Relaxed point defects in W3Te2Se4 (Cm)

Each is one defect in a periodic cell, named by the atoms that it adds and removes. Nearby atoms may have rearranged, and its site needn't be the most stable one. Unless it was free, the lattice is the bulk crystal's, which may come from another functional.

One Se vacancy (Se23Te12W18, charge -2), relaxed in r2SCAN+rVV10:
53
Lattice="0 10.1561 0 6.7688 5.0781 6.764 10.8083 5.0781 -6.9235" pbc="T T T"
Se 10.818 8.45 -5.227
Se 10.879 11.856 -5.213
Se 7.957 13.539 -5.064
Te 10.852 15.236 -5.116
Te 8.786 5.085 -1.873
Te 11.805 10.047 -1.851
Te 5.842 10.149 -1.861
Se 5.842 3.366 -1.759
Te 2.879 5.066 -1.817
Se 5.837 6.771 -1.751
Se 11.71 6.824 -1.821
Se 8.764 8.452 -1.78
Se 8.813 11.828 -1.782
Se 14.632 11.794 -1.779
Se 11.744 13.538 -1.802
Te 14.634 15.447 -1.798
Se 2.879 1.679 -1.721
Se 2.909 8.454 -1.703
W 4.99 5.068 -0.086
W 7.745 6.872 -0.091
W 10.627 8.317 -0.086
W 4.836 8.373 -0.061
W 13.898 9.995 -0.103
W 7.924 10.149 -0.103
W 4.816 11.933 -0.079
W 10.72 11.938 -0.128
W 16.54 11.937 -0.126
W 7.764 13.429 -0.112
W 13.622 13.469 -0.127
W 10.871 15.241 -0.124
W 16.804 15.252 -0.133
W 13.494 17.322 -0.072
W 1.877 3.27 -0.028
W 1.914 6.865 -0.011
W 2.057 10.151 -0.029
W 16.525 18.518 -0.026
Se 14.632 11.841 1.525
Se 11.743 13.537 1.532
Se 5.86 6.757 1.59
Se 2.961 8.46 1.634
Se 8.756 8.456 1.593
Te 11.774 10.136 1.621
Se 2.944 11.845 1.624
Se 8.824 11.843 1.55
Se 5.874 13.525 1.569
Te 14.641 15.347 1.557
Se 11.699 16.912 1.593
Te 2.966 5.05 1.731
Te 5.878 10.166 1.699
Te 8.806 15.218 1.653
Te 6.641 5.016 5.028
Se 6.721 8.444 5.094
Se 6.713 11.919 5.126

One Te vacancy (Se24Te11W18, charge -2), loosely relaxed in r2SCAN+rVV10:
53
Lattice="0 10.1561 0 6.7688 5.0781 6.764 10.8083 5.0781 -6.9235" pbc="T T T"
Se 10.839 8.396 -5.279
Se 10.804 11.921 -5.275
Se 14.654 8.405 -1.861
Te 14.626 15.216 -1.881
Te 2.934 5.104 -1.791
Te 8.784 5.079 -1.781
Se 11.711 6.776 -1.75
Te 5.819 10.151 -1.765
Te 11.739 10.16 -1.82
Se 14.706 11.884 -1.817
Se 11.717 13.532 -1.754
Se 2.867 1.651 -1.707
Se 5.84 3.359 -1.709
Se 5.841 6.788 -1.709
Se 2.863 8.543 -1.685
Se 8.773 8.459 -1.715
Se 8.769 11.847 -1.718
W 16.733 11.859 -0.252
W 16.64 18.542 -0.29
W 13.94 10.137 -0.159
W 16.747 15.235 -0.179
W 1.858 3.279 -0.063
W 1.805 6.919 -0.068
W 10.683 8.352 -0.059
W 1.766 10.218 -0.073
W 10.676 11.971 -0.06
W 13.629 13.415 -0.108
W 10.92 15.233 -0.055
W 13.643 17.042 -0.116
W 5.035 5.077 -0.032
W 7.73 6.899 -0.025
W 4.774 8.35 -0.029
W 7.938 10.157 -0.029
W 4.765 11.96 -0.027
W 7.73 13.417 -0.029
Se 14.869 11.808 1.488
Se 14.845 18.638 1.499
Se 8.806 8.465 1.644
Se 2.768 8.554 1.595
Te 11.845 10.161 1.631
Se 2.786 11.81 1.619
Se 8.798 11.846 1.644
Se 5.823 13.515 1.648
Se 11.771 13.515 1.615
Te 14.71 15.226 1.624
Se 11.781 16.949 1.604
Te 2.899 5.11 1.684
Se 5.824 6.788 1.65
Te 5.815 10.152 1.717
Te 8.823 15.234 1.699
Te 6.694 5.048 4.757
Se 6.753 8.459 5.025
Se 6.734 11.812 4.988

One Te vacancy (Se24Te11W18, charge -1, atomic moments summing to 0.9 μB), relaxed in r2SCAN+rVV10:
53
Lattice="0 10.1561 0 6.7688 5.0781 6.764 10.8083 5.0781 -6.9235" pbc="T T T"
Se 10.84 8.373 -5.29
Se 10.811 11.931 -5.296
Te 11.717 10.16 -1.85
Te 14.632 15.219 -1.887
Te 2.92 5.096 -1.815
Te 8.782 5.081 -1.808
Se 14.637 8.428 -1.847
Te 5.833 10.154 -1.794
Se 14.69 11.864 -1.812
Se 2.888 1.665 -1.726
Se 5.835 3.365 -1.694
Se 5.837 6.79 -1.696
Se 11.714 6.774 -1.744
Se 2.883 8.515 -1.707
Se 8.777 8.458 -1.709
Se 8.775 11.855 -1.711
Se 11.722 13.536 -1.743
W 16.609 18.572 -0.273
W 13.868 10.146 -0.15
W 16.701 11.835 -0.243
W 16.73 15.227 -0.168
W 1.881 3.28 -0.06
W 1.858 6.904 -0.055
W 10.7 8.37 -0.062
W 1.848 10.206 -0.103
W 10.697 11.951 -0.062
W 13.653 13.429 -0.104
W 10.891 15.234 -0.06
W 13.655 17.03 -0.109
W 4.985 5.084 -0.036
W 7.744 6.878 -0.031
W 4.781 8.388 -0.03
W 7.926 10.161 -0.037
W 4.775 11.93 -0.031
W 7.745 13.442 -0.033
Se 14.838 11.793 1.49
Se 14.805 18.652 1.501
Se 5.821 6.788 1.633
Se 8.804 8.465 1.627
Se 2.783 8.554 1.596
Se 2.799 11.803 1.612
Se 8.801 11.851 1.627
Se 5.819 13.523 1.626
Se 11.772 13.522 1.599
Te 14.713 15.227 1.648
Se 11.775 16.943 1.593
Te 2.897 5.098 1.713
Te 5.833 10.157 1.735
Te 11.818 10.16 1.664
Te 8.82 15.237 1.714
Te 6.713 5.048 4.781
Se 6.747 8.445 5.049
Se 6.742 11.825 5.031

One W vacancy (Se24Te12W17, charge -4), relaxed in r2SCAN+rVV10:
53
Lattice="0 10.1561 0 6.7688 5.0781 6.764 10.8083 5.0781 -6.9235" pbc="T T T"
Se 10.792 8.554 -5.371
Se 10.798 11.895 -5.28
Te 10.908 15.375 -5.235
Te 14.565 15.278 -1.962
Te 11.691 10.155 -1.882
Te 8.774 5.074 -1.849
Se 11.689 6.798 -1.774
Se 2.955 8.377 -1.75
Se 14.648 8.505 -1.796
Te 5.872 10.08 -1.836
Se 14.557 11.872 -1.848
Se 11.678 13.542 -1.767
Se 3.038 1.617 -1.733
Se 5.895 3.349 -1.748
Se 5.843 6.714 -1.715
Se 8.783 8.437 -1.746
Se 8.78 11.828 -1.741
Te 2.816 4.875 -1.604
W 16.4 12.07 -0.159
W 16.606 15.352 -0.206
W 16.576 18.594 -0.163
W 7.762 6.856 -0.06
W 10.679 8.376 -0.077
W 7.94 10.115 -0.063
W 13.761 10.204 -0.121
W 4.966 11.896 -0.068
W 10.68 11.93 -0.081
W 7.782 13.431 -0.063
W 13.601 13.469 -0.126
W 10.845 15.255 -0.094
W 13.593 17.044 -0.126
W 5.054 5.011 -0.043
W 1.893 6.906 -0.018
W 4.823 8.306 -0.038
W 2.239 10.088 -0.045
Se 3.012 11.879 1.515
Se 14.682 18.655 1.517
Se 5.858 6.711 1.628
Se 8.797 8.439 1.618
Se 8.803 11.823 1.605
Se 14.601 11.888 1.579
Se 5.902 13.488 1.631
Se 11.716 13.547 1.563
Te 14.646 15.273 1.64
Se 11.729 16.94 1.575
Se 2.967 8.398 1.689
Te 5.89 10.101 1.727
Te 11.726 10.158 1.698
Te 8.807 15.228 1.71
Te 2.917 5.013 1.758
Te 6.83 5.225 5.061
Se 6.634 8.532 5.071
Se 6.754 11.92 5.066

One W vacancy (Se24Te12W17, charge -2), relaxed in r2SCAN+rVV10:
53
Lattice="0 10.1561 0 6.7688 5.0781 6.764 10.8083 5.0781 -6.9235" pbc="T T T"
Se 10.753 8.604 -5.306
Se 10.775 11.952 -5.232
Te 10.917 15.404 -5.217
Te 8.782 5.072 -1.864
Te 11.702 10.167 -1.899
Te 14.574 15.291 -1.947
Se 5.925 3.314 -1.768
Se 11.701 6.805 -1.79
Se 8.774 8.422 -1.763
Se 14.652 8.537 -1.793
Te 5.861 10.051 -1.837
Se 14.589 11.901 -1.824
Se 11.687 13.551 -1.783
Se 5.816 6.691 -1.736
Se 2.932 8.36 -1.746
Se 8.787 11.819 -1.747
Se 3.05 1.667 -1.646
Te 2.754 4.778 -1.513
W 16.607 15.417 -0.164
W 5.096 4.961 -0.058
W 7.745 6.838 -0.074
W 10.682 8.383 -0.106
W 7.935 10.101 -0.079
W 13.759 10.214 -0.122
W 10.694 11.936 -0.099
W 16.445 12.115 -0.13
W 7.795 13.428 -0.072
W 13.591 13.492 -0.126
W 10.856 15.26 -0.112
W 13.602 17.065 -0.136
W 16.573 18.63 -0.148
W 1.82 6.913 -0.014
W 4.808 8.272 -0.04
W 2.252 10.099 -0.019
W 5.011 11.89 -0.049
Te 2.792 4.79 1.463
Se 14.671 18.677 1.519
Se 5.848 6.681 1.623
Se 8.8 8.425 1.588
Se 3.068 11.846 1.559
Se 8.813 11.813 1.586
Se 14.599 11.906 1.565
Se 5.945 13.478 1.649
Se 11.707 13.557 1.555
Se 11.726 16.955 1.555
Se 2.962 8.368 1.694
Te 5.909 10.061 1.731
Te 11.718 10.16 1.681
Te 8.823 15.232 1.692
Te 14.617 15.298 1.655
Te 6.84 5.252 5.075
Se 6.717 11.958 5.066
Se 6.698 8.593 5.167

One W vacancy (Se24Te12W17, charge -3, atomic moments summing to 0.6 μB), relaxed in r2SCAN+rVV10:
53
Lattice="0 10.1561 0 6.7688 5.0781 6.764 10.8083 5.0781 -6.9235" pbc="T T T"
Se 10.783 8.572 -5.331
Se 10.79 11.922 -5.255
Te 10.909 15.383 -5.223
Te 8.779 5.075 -1.857
Te 11.693 10.158 -1.89
Te 14.578 15.281 -1.946
Se 5.907 3.332 -1.761
Se 11.695 6.799 -1.781
Se 8.775 8.43 -1.752
Se 14.649 8.518 -1.794
Te 5.862 10.074 -1.834
Se 14.581 11.882 -1.826
Se 11.681 13.545 -1.776
Se 3.035 1.64 -1.703
Se 5.829 6.706 -1.725
Se 2.941 8.375 -1.745
Se 8.782 11.824 -1.742
Te 2.81 4.873 -1.625
W 16.626 15.383 -0.185
W 16.571 18.607 -0.153
W 5.065 4.983 -0.054
W 7.752 6.844 -0.066
W 10.68 8.378 -0.09
W 7.936 10.109 -0.07
W 13.755 10.202 -0.122
W 4.981 11.903 -0.061
W 10.688 11.933 -0.09
W 16.432 12.1 -0.136
W 7.785 13.434 -0.07
W 13.591 13.476 -0.125
W 10.851 15.255 -0.102
W 13.598 17.054 -0.129
W 1.852 6.9 -0.02
W 4.814 8.29 -0.039
W 2.249 10.097 -0.022
Se 3.031 11.859 1.543
Se 14.673 18.664 1.521
Te 2.865 4.914 1.649
Se 5.851 6.693 1.623
Se 8.795 8.43 1.602
Se 8.804 11.822 1.594
Se 14.598 11.891 1.569
Se 5.92 13.488 1.637
Se 11.71 13.551 1.561
Te 14.64 15.281 1.639
Se 11.727 16.944 1.566
Se 2.962 8.373 1.689
Te 5.893 10.089 1.726
Te 11.719 10.158 1.689
Te 8.814 15.228 1.701
Te 6.838 5.236 5.08
Se 6.676 8.552 5.111
Se 6.734 11.94 5.065

One W vacancy (Se24Te12W17, charge -5, atomic moments summing to 0.8 μB), relaxed in r2SCAN+rVV10:
53
Lattice="0 10.1561 0 6.7688 5.0781 6.764 10.8083 5.0781 -6.9235" pbc="T T T"
Se 10.782 8.525 -5.336
Se 10.81 11.876 -5.284
Te 10.91 15.356 -5.248
Te 14.576 15.268 -1.951
Te 11.69 10.157 -1.879
Se 14.554 11.873 -1.853
Te 8.767 5.079 -1.842
Se 11.689 6.795 -1.773
Se 2.962 8.384 -1.777
Se 14.644 8.492 -1.801
Te 5.871 10.093 -1.842
Se 11.677 13.541 -1.765
Se 3.024 1.629 -1.732
Se 5.878 3.354 -1.737
Te 2.85 4.929 -1.657
Se 5.851 6.738 -1.724
Se 8.786 8.446 -1.747
Se 8.775 11.833 -1.742
W 16.389 12.034 -0.162
W 16.613 15.312 -0.191
W 16.568 18.575 -0.163
W 7.761 6.875 -0.06
W 10.676 8.374 -0.076
W 2.234 10.066 -0.058
W 7.939 10.121 -0.06
W 13.766 10.199 -0.124
W 4.946 11.885 -0.069
W 10.671 11.934 -0.079
W 7.773 13.43 -0.063
W 13.599 13.462 -0.122
W 10.846 15.255 -0.091
W 13.59 17.039 -0.124
W 5.058 5.053 -0.046
W 1.922 6.923 -0.02
W 4.822 8.324 -0.045
Se 2.99 11.874 1.518
Se 14.681 18.646 1.521
Se 5.859 6.737 1.63
Se 8.797 8.447 1.623
Se 8.796 11.828 1.609
Se 14.601 11.88 1.583
Se 5.881 13.495 1.618
Se 11.714 13.545 1.566
Te 14.65 15.264 1.642
Se 11.727 16.939 1.577
Te 2.944 5.051 1.747
Se 2.974 8.415 1.694
Te 5.882 10.11 1.731
Te 11.729 10.158 1.693
Te 8.798 15.232 1.706
Te 6.821 5.195 5.053
Se 6.681 8.508 5.11
Se 6.759 11.891 5.082

One W vacancy (Se24Te12W17, charge -1, atomic moments summing to 2.3 μB), relaxed in r2SCAN+rVV10:
53
Lattice="0 10.1561 0 6.7688 5.0781 6.764 10.8083 5.0781 -6.9235" pbc="T T T"
Se 10.76 8.541 -5.302
Se 10.81 11.882 -5.286
Te 10.885 15.341 -5.18
Te 14.557 15.276 -1.959
Te 8.781 5.074 -1.873
Te 5.88 10.083 -1.853
Te 11.694 10.159 -1.896
Se 11.692 6.798 -1.776
Se 14.648 8.504 -1.795
Se 14.592 11.875 -1.812
Se 11.686 13.541 -1.768
Se 3.021 1.655 -1.69
Se 5.88 3.347 -1.732
Te 2.853 4.935 -1.716
Se 5.849 6.741 -1.729
Se 2.946 8.41 -1.724
Se 8.783 8.437 -1.746
Se 8.781 11.834 -1.739
W 16.604 15.315 -0.194
W 16.573 18.595 -0.151
W 5.028 5.047 -0.061
W 7.771 6.834 -0.067
W 10.689 8.388 -0.089
W 7.93 10.125 -0.067
W 13.753 10.184 -0.123
W 4.94 11.866 -0.06
W 10.69 11.926 -0.088
W 16.462 12.053 -0.121
W 7.783 13.453 -0.07
W 13.605 13.488 -0.123
W 10.838 15.253 -0.102
W 13.606 17.047 -0.129
W 1.898 6.87 -0.033
W 4.84 8.33 -0.04
W 2.192 10.124 -0.012
Se 14.673 18.65 1.524
Te 2.881 4.937 1.646
Se 5.868 6.729 1.619
Se 8.801 8.437 1.596
Se 3.019 11.841 1.577
Se 8.802 11.836 1.593
Se 14.599 11.88 1.556
Se 5.89 13.509 1.605
Se 11.713 13.549 1.555
Se 11.726 16.943 1.563
Se 2.968 8.392 1.662
Te 11.725 10.16 1.696
Te 8.816 15.229 1.716
Te 14.635 15.277 1.656
Te 5.904 10.099 1.75
Te 6.813 5.202 5.052
Se 6.68 8.54 5.116
Se 6.741 11.905 5.081

One interstitial Se atom (Se25Te12W18, charge -2), loosely relaxed in r2SCAN+rVV10:
55
Lattice="0 10.1561 0 6.7688 5.0781 6.764 10.8083 5.0781 -6.9235" pbc="T T T"
Se 10.947 8.505 -5.093
Se 10.935 11.803 -5.083
Te 10.944 15.254 -4.988
Te 8.832 5.062 -2.037
Te 5.829 10.14 -2.008
Se 5.818 3.356 -1.947
Se 5.81 6.789 -1.934
Se 8.85 8.457 -1.932
Se 8.837 11.837 -1.933
Se 2.812 1.713 -1.767
Se 11.804 6.79 -1.832
Te 11.825 10.151 -1.843
Se 11.788 13.505 -1.836
Te 14.675 15.226 -1.761
Se 14.703 8.464 -1.655
Se 14.681 11.849 -1.681
W 4.999 5.066 -0.26
W 7.784 6.863 -0.301
W 7.97 10.148 -0.27
W 7.765 13.43 -0.292
W 10.673 8.332 -0.182
W 4.73 8.365 -0.238
W 4.787 11.942 -0.241
W 10.66 11.973 -0.18
W 10.885 15.227 -0.229
W 1.918 3.296 0.014
W 1.911 6.896 0.014
W 13.845 10.164 0.014
W 13.559 13.389 -0.04
W 16.79 15.236 -0.006
W 13.583 17.058 -0.038
W 2.386 10.111 0.073
W 16.386 12.1 0.14
W 16.446 18.398 0.147
Se 5.881 6.832 1.307
Se 5.884 13.483 1.341
Se 8.742 8.435 1.426
Se 8.729 11.853 1.434
Te 5.899 10.142 1.505
Se 11.608 13.549 1.532
Te 8.796 15.227 1.484
Se 11.623 16.902 1.529
Te 11.631 10.152 1.616
Te 3.082 5.086 1.681
Se 3.091 8.365 1.72
Se 3.094 11.932 1.664
Te 14.637 15.217 1.683
Se 14.539 18.586 1.745
Se 14.517 11.876 1.769
Se 6.344 5.166 3.452
Te 9.57 10.16 4.914
Se 9.558 13.524 4.952
Se 6.706 8.428 5.233
Se 6.69 11.894 5.239
Te 6.788 5.108 5.751

One interstitial Se atom (Se25Te12W18, charge -1, atomic moments summing to 0.8 μB), relaxed in r2SCAN+rVV10:
55
Lattice="0 10.1561 0 6.7688 5.0781 6.764 10.8083 5.0781 -6.9235" pbc="T T T"
Se 10.934 8.485 -5.067
Se 10.939 11.806 -5.083
Te 10.939 15.201 -4.997
Te 8.853 5.023 -2.048
Se 5.812 6.779 -1.961
Te 5.833 10.164 -2.011
Se 5.83 3.324 -1.943
Se 8.868 8.47 -1.946
Se 8.846 11.83 -1.905
Se 11.798 6.769 -1.821
Te 11.824 10.149 -1.847
Se 11.807 13.493 -1.8
Se 2.832 1.69 -1.733
Se 14.674 8.455 -1.664
Te 14.674 15.215 -1.745
Se 14.682 11.847 -1.625
W 4.981 5.019 -0.299
W 7.825 6.845 -0.347
W 4.753 8.403 -0.26
W 7.953 10.135 -0.263
W 7.756 13.428 -0.271
W 10.682 8.335 -0.181
W 4.819 11.944 -0.199
W 10.677 11.95 -0.156
W 10.878 15.211 -0.209
W 1.903 3.264 0.031
W 1.91 6.879 0.009
W 13.822 10.144 0.023
W 13.583 13.407 -0.003
W 16.778 15.224 0.021
W 13.582 17.044 -0.032
W 2.296 10.14 0.076
W 16.473 12.037 0.143
W 16.444 18.385 0.12
Se 5.89 6.796 1.162
Se 8.74 8.412 1.414
Se 8.731 11.84 1.439
Se 5.887 13.535 1.401
Te 5.908 10.136 1.531
Te 8.782 15.224 1.493
Se 11.618 16.897 1.534
Te 11.63 10.133 1.64
Se 11.615 13.54 1.555
Te 3.083 5.072 1.673
Se 3.094 8.381 1.674
Se 3.088 11.9 1.679
Te 14.639 15.231 1.72
Se 14.547 18.576 1.738
Se 14.561 11.852 1.751
Se 6.277 5.813 3.365
Te 9.54 10.133 4.907
Se 9.554 13.53 4.974
Se 6.688 11.851 5.236
Se 6.685 8.425 5.265
Te 6.757 5.034 5.616

One interstitial Te atom (Se24Te13W18, charge -2), loosely relaxed in r2SCAN+rVV10:
55
Lattice="0 10.1561 0 6.7688 5.0781 6.764 10.8083 5.0781 -6.9235" pbc="T T T"
Se 10.699 8.517 -5.152
Se 10.72 11.882 -5.143
Te 10.748 15.251 -5.047
Te 8.785 5.228 -2.419
Se 11.809 6.798 -2.072
Se 11.854 13.388 -2.088
Se 8.793 8.484 -2.04
Te 11.772 10.07 -2.031
Te 14.735 15.259 -1.994
Se 14.73 8.476 -1.866
Se 14.746 11.828 -1.868
Se 5.619 6.942 -1.812
Se 8.85 11.893 -1.81
Te 2.781 5.153 -1.691
Te 5.838 10.395 -1.708
Se 2.752 1.806 -1.564
Se 5.707 3.539 -1.624
Se 2.894 8.522 -1.389
W 11.009 15.146 -0.566
W 7.657 6.985 -0.405
W 10.671 8.249 -0.319
W 10.857 11.902 -0.283
W 13.641 13.439 -0.297
W 13.614 17.036 -0.281
W 8.166 9.995 -0.163
W 13.804 10.138 -0.221
W 16.51 11.969 -0.064
W 16.685 15.284 -0.101
W 16.515 18.552 -0.08
W 4.878 5.304 -0.007
W 7.151 12.38 -0.017
W 4.89 8.505 0.061
W 4.555 12.111 0.096
W 1.824 3.377 0.16
W 1.849 6.908 0.173
W 2.02 10.262 0.164
Te 8.555 14.791 0.404
Se 11.722 13.568 1.316
Se 11.638 16.756 1.284
Se 8.866 8.209 1.45
Te 11.725 10.034 1.508
Se 9.037 11.742 1.534
Se 14.538 11.874 1.476
Te 14.546 15.25 1.541
Se 14.546 18.586 1.482
Se 6.008 6.869 1.574
Te 6.053 10.356 1.717
Se 5.775 13.715 1.688
Se 2.996 8.539 1.788
Te 2.933 5.171 1.899
Se 2.821 11.946 1.875
Te 9.237 14.949 2.943
Te 6.751 5.117 5.112
Se 6.747 8.493 5.196
Se 6.783 11.914 5.19

One interstitial Te atom (Se24Te13W18, charge -1, atomic moments summing to 0.7 μB), relaxed in r2SCAN+rVV10:
55
Lattice="0 10.1561 0 6.7688 5.0781 6.764 10.8083 5.0781 -6.9235" pbc="T T T"
Se 10.7 8.528 -5.163
Se 10.725 11.887 -5.157
Te 10.741 15.255 -5.05
Te 8.799 5.208 -2.38
Se 11.807 6.797 -2.051
Se 11.857 13.388 -2.074
Se 8.789 8.468 -2.011
Te 11.767 10.063 -2.031
Te 14.725 15.257 -2.002
Se 14.717 8.474 -1.862
Se 14.737 11.83 -1.86
Se 5.649 6.931 -1.814
Se 8.858 11.876 -1.795
Te 2.784 5.155 -1.719
Te 5.851 10.403 -1.722
Se 2.747 1.828 -1.576
Se 5.709 3.534 -1.626
Se 2.89 8.537 -1.419
W 11.012 15.142 -0.544
W 7.665 6.968 -0.364
W 10.674 8.259 -0.296
W 10.869 11.887 -0.272
W 13.649 13.449 -0.288
W 13.619 17.023 -0.269
W 13.79 10.138 -0.218
W 8.163 9.984 -0.142
W 16.514 11.972 -0.07
W 16.676 15.293 -0.111
W 16.516 18.555 -0.09
W 4.868 5.307 -0.02
W 4.902 8.515 0.028
W 7.144 12.366 -0.014
W 1.824 3.396 0.147
W 1.836 6.9 0.138
W 2 10.282 0.143
W 4.551 12.104 0.085
Te 8.557 14.746 0.4
Se 11.736 13.56 1.325
Se 11.649 16.761 1.298
Se 8.868 8.215 1.479
Te 11.734 10.035 1.532
Se 9.038 11.728 1.537
Se 14.544 11.875 1.476
Se 14.553 18.588 1.478
Se 5.98 6.875 1.573
Te 14.558 15.25 1.555
Se 2.984 8.547 1.737
Te 6.037 10.352 1.719
Se 5.755 13.715 1.674
Te 2.926 5.186 1.89
Se 2.81 11.953 1.861
Te 9.305 14.969 2.981
Te 6.734 5.125 5.101
Se 6.739 8.501 5.189
Se 6.768 11.915 5.169

One interstitial Te atom (Se24Te13W18, charge -3, atomic moments summing to 0.8 μB), loosely relaxed in r2SCAN+rVV10:
55
Lattice="0 10.1561 0 6.7688 5.0781 6.764 10.8083 5.0781 -6.9235" pbc="T T T"
Se 10.703 8.523 -5.155
Se 10.724 11.894 -5.139
Te 10.751 15.258 -5.049
Te 8.786 5.242 -2.41
Se 11.814 6.789 -2.063
Se 11.859 13.382 -2.086
Se 8.787 8.461 -2.034
Te 11.774 10.054 -2.028
Te 14.733 15.255 -1.982
Se 5.604 6.954 -1.866
Se 14.726 8.468 -1.862
Se 14.744 11.824 -1.867
Se 8.866 11.883 -1.803
Te 2.78 5.176 -1.695
Te 5.848 10.418 -1.728
Se 2.742 1.816 -1.603
Se 5.712 3.559 -1.626
Se 2.929 8.545 -1.351
W 11.027 15.136 -0.548
W 7.585 6.996 -0.383
W 10.677 8.236 -0.317
W 10.878 11.887 -0.281
W 13.639 13.425 -0.29
W 13.609 17.029 -0.269
W 8.147 9.974 -0.172
W 13.805 10.136 -0.216
W 16.501 11.972 -0.06
W 16.69 15.297 -0.097
W 16.514 18.557 -0.08
W 4.885 5.341 -0.02
W 7.145 12.38 -0.028
W 1.825 3.382 0.147
W 4.96 8.487 0.053
W 4.531 12.122 0.075
W 1.846 6.922 0.172
W 2.019 10.308 0.158
Te 8.55 14.811 0.403
Se 11.728 13.551 1.33
Se 11.637 16.76 1.301
Se 8.868 8.212 1.454
Te 11.723 10.018 1.508
Se 9.039 11.727 1.507
Se 14.536 11.868 1.489
Te 14.55 15.243 1.547
Se 14.549 18.583 1.487
Se 6 6.863 1.63
Te 6.061 10.393 1.708
Se 5.769 13.724 1.661
Se 3.025 8.564 1.768
Te 2.938 5.183 1.885
Se 2.821 11.97 1.874
Te 9.172 14.734 2.959
Te 6.746 5.132 5.11
Se 6.737 8.5 5.198
Se 6.786 11.926 5.189

One interstitial W atom (Se24Te12W19, charge +4, atomic moments summing to 1.8 μB), relaxed in r2SCAN+rVV10:
55
Lattice="0 10.1561 0 6.7688 5.0781 6.764 10.8083 5.0781 -6.9235" pbc="T T T"
Se 10.719 8.446 -5.286
Se 10.725 11.873 -5.281
Te 10.797 15.247 -5.195
Te 11.662 10.157 -1.995
Se 14.672 11.805 -1.953
Te 14.648 15.233 -2.014
Te 8.737 5.074 -1.9
Se 11.673 6.773 -1.886
Se 14.688 8.513 -1.934
Se 11.673 13.534 -1.882
Se 8.731 8.439 -1.767
Te 5.824 10.153 -1.793
Se 8.731 11.865 -1.768
Se 2.957 1.692 -1.69
Te 2.904 5.075 -1.737
Se 2.968 8.443 -1.689
Se 5.824 3.401 -1.646
Se 5.821 6.74 -1.636
W 13.612 13.436 -0.264
W 13.61 17.033 -0.267
W 10.706 8.379 -0.182
W 13.753 10.167 -0.24
W 10.704 11.937 -0.18
W 16.524 11.961 -0.208
W 10.86 15.238 -0.19
W 16.715 15.244 -0.224
W 16.54 18.526 -0.197
W 7.933 10.156 -0.08
W 1.85 3.22 -0.014
W 7.795 6.832 -0.047
W 1.852 6.939 -0.007
W 4.808 8.368 0.021
W 2.138 10.151 0.006
W 4.807 11.948 0.013
W 7.795 13.483 -0.047
W 4.978 5.066 0.06
Se 14.611 11.851 1.43
Se 14.613 18.623 1.423
Se 11.772 13.537 1.456
Te 14.618 15.239 1.52
Se 11.774 16.937 1.456
Se 8.871 8.467 1.56
Te 11.752 10.159 1.597
Se 8.872 11.842 1.56
Te 2.719 5.072 1.687
Se 5.925 6.82 1.663
Se 2.918 8.47 1.697
Te 5.922 10.16 1.747
Se 2.916 11.837 1.69
Se 5.932 13.472 1.67
Te 8.908 15.235 1.702
W 4.9 5.064 3.128
Te 6.84 5.086 5.028
Se 6.771 8.453 5.041
Se 6.778 11.868 5.042

One interstitial W atom (Se24Te12W19, charge +2), loosely relaxed in r2SCAN+rVV10:
55
Lattice="0 10.1561 0 6.7688 5.0781 6.764 10.8083 5.0781 -6.9235" pbc="T T T"
Se 10.958 8.549 -5.154
Se 10.95 11.76 -5.153
Te 10.89 15.239 -5.175
Te 11.451 10.162 -2.1
Te 8.758 5.077 -1.895
Te 5.856 10.156 -1.855
Te 14.661 15.234 -1.91
Te 2.99 5.079 -1.796
Se 11.672 6.768 -1.783
Se 14.584 8.441 -1.803
Se 14.595 11.873 -1.812
Se 11.672 13.544 -1.784
Se 2.955 1.706 -1.709
Se 5.868 3.374 -1.736
Se 5.867 6.781 -1.736
Se 2.953 8.444 -1.709
Se 8.746 8.433 -1.747
Se 8.746 11.88 -1.744
W 15.554 10.158 -0.165
W 16.766 12.299 -0.181
W 16.833 15.236 -0.175
W 16.771 18.176 -0.178
W 5.051 5.082 -0.053
W 7.763 6.835 -0.074
W 4.856 8.374 -0.053
W 10.691 8.419 -0.104
W 7.914 10.16 -0.086
W 13.132 10.162 -0.146
W 4.858 11.943 -0.054
W 10.69 11.902 -0.099
W 7.762 13.486 -0.071
W 13.568 13.487 -0.136
W 10.804 15.238 -0.11
W 13.566 16.983 -0.135
W 1.953 3.319 -0.021
W 1.948 6.841 -0.02
W 2.139 10.156 -0.039
Se 14.614 11.864 1.5
Se 14.617 18.604 1.501
Se 5.89 6.782 1.618
Se 8.777 8.447 1.57
Se 2.977 8.457 1.635
Se 2.977 11.852 1.634
Se 8.776 11.87 1.574
Se 5.888 13.531 1.617
Se 11.704 13.549 1.552
Te 14.704 15.236 1.612
Se 11.702 16.922 1.551
Te 5.891 10.158 1.713
Te 8.804 15.238 1.721
Te 3.041 5.08 1.753
Te 11.531 10.16 1.875
Se 6.907 8.56 4.948
Se 6.901 11.748 4.947
Te 6.819 5.078 4.965
